Relaxed structures: I4/mmm In(101) on Fm-3m PtIn2(111)

7 cells of In(101) on 4 of PtIn2(111), with [12-1] along [10-1]; the film is strained by +3.2% and +2.6% in the plane and −4.9% along its normal. The learned potential PET-MAD placed the film on the substrate, for up to three pairs of terminations. DFT then relaxed up to 6 Å on each side of the interface, with the rest of the substrate held and the rest of the film rigid, and the same atoms of each slab alone.

The interface (In67Pt16), relaxed in r2SCAN+rVV10:
83
Lattice="9.0322 0 0 -4.5161 7.8221 0 0 0 40.32" pbc="T T F"
In 0.005 2.608 7.444
In 4.521 2.608 7.444
In -2.253 6.519 7.444
In 2.264 6.519 7.444
Pt 0.005 0 8.28
Pt 4.522 0 8.28
Pt -2.253 3.911 8.28
Pt 2.264 3.911 8.28
In 2.263 1.305 9.205
In 6.779 1.305 9.205
In 0.005 5.216 9.205
In 4.521 5.216 9.205
In 0.003 0.002 11.045
In 4.519 0.002 11.045
In -2.255 3.913 11.045
In 2.261 3.913 11.045
Pt 2.258 1.304 11.962
Pt 6.774 1.304 11.962
Pt 0 5.215 11.962
Pt 4.516 5.215 11.962
In 0 2.607 12.884
In 4.516 2.607 12.884
In -2.258 6.519 12.884
In 2.258 6.519 12.884
In 2.258 1.304 14.727
In 6.774 1.304 14.727
In 0 5.215 14.727
In 4.516 5.215 14.727
Pt -0.009 2.615 15.632
Pt 4.503 2.615 15.637
Pt -2.268 6.523 15.641
Pt 2.245 6.527 15.643
In 4.49 0.019 16.583
In 9.002 0.017 16.553
In 2.233 3.93 16.572
In 6.75 3.921 16.57
In 0.004 2.625 18.381
In 4.514 2.605 18.4
In -2.257 6.514 18.389
In 2.232 6.524 18.393
Pt 9.013 0.016 19.292
Pt 2.264 3.931 19.338
Pt 6.755 3.899 19.324
Pt 4.487 0.015 19.352
In 2.175 1.31 20.199
In 6.769 1.278 20.239
In -0.039 5.224 20.238
In 4.507 5.291 20.219
In 4.331 0.297 22.094
In 2.498 3.812 22.076
In 6.536 3.767 22.071
In 0.066 1.795 22.515
In -3.073 6.774 22.644
In 2.802 7.006 22.574
In 0.035 5.249 23.316
In 4.503 2.651 24.071
In 1.974 0.536 25.222
In 7.723 1.502 25.215
In 1.713 3.674 25.2
In -2.251 4.523 25.177
In 3.955 6.014 25.225
In 0.554 7.584 25.198
In -0.018 0.122 27.789
In 5.789 1.24 27.789
In 2.563 2.357 27.789
In -0.663 3.475 27.789
In 5.143 4.592 27.789
In 1.918 5.71 27.789
In -1.308 6.827 27.789
In 3.843 0.873 30.303
In 0.617 1.99 30.303
In 6.424 3.108 30.303
In 3.198 4.225 30.303
In -0.028 5.342 30.303
In -3.254 6.46 30.303
In 2.553 7.577 30.303
In 1.902 0.514 32.932
In 7.709 1.632 32.932
In 4.483 2.749 32.932
In 1.257 3.867 32.932
In -1.969 4.984 32.932
In 3.838 6.102 32.932
In 0.612 7.219 32.932

The strained slab of I4/mmm In(101) alone (In35), relaxed in r2SCAN+rVV10:
35
Lattice="9.0322 0 0 -4.5161 7.8221 0 0 0 24" pbc="T T F"
In 4 0.54 6.851
In 0.774 1.658 6.851
In 6.581 2.775 6.851
In 3.355 3.892 6.851
In 0.129 5.01 6.851
In -3.096 6.127 6.851
In 2.71 7.245 6.851
In 2.004 0.316 9.441
In 7.811 1.433 9.441
In 4.585 2.551 9.441
In 1.359 3.668 9.441
In -1.866 4.786 9.441
In 3.94 5.903 9.441
In 0.714 7.02 9.441
In -0.007 0.035 11.996
In 5.8 1.152 11.996
In 2.574 2.27 11.996
In -0.652 3.387 11.996
In 5.155 4.504 11.996
In 1.929 5.622 11.996
In -1.297 6.739 11.996
In 3.854 0.785 14.509
In 0.628 1.902 14.509
In 6.435 3.02 14.509
In 3.209 4.137 14.509
In -0.017 5.255 14.509
In -3.243 6.372 14.509
In 2.564 7.49 14.509
In 1.914 0.427 17.139
In 7.72 1.544 17.139
In 4.494 2.662 17.139
In 1.268 3.779 17.139
In -1.957 4.896 17.139
In 3.849 6.014 17.139
In 0.623 7.131 17.139
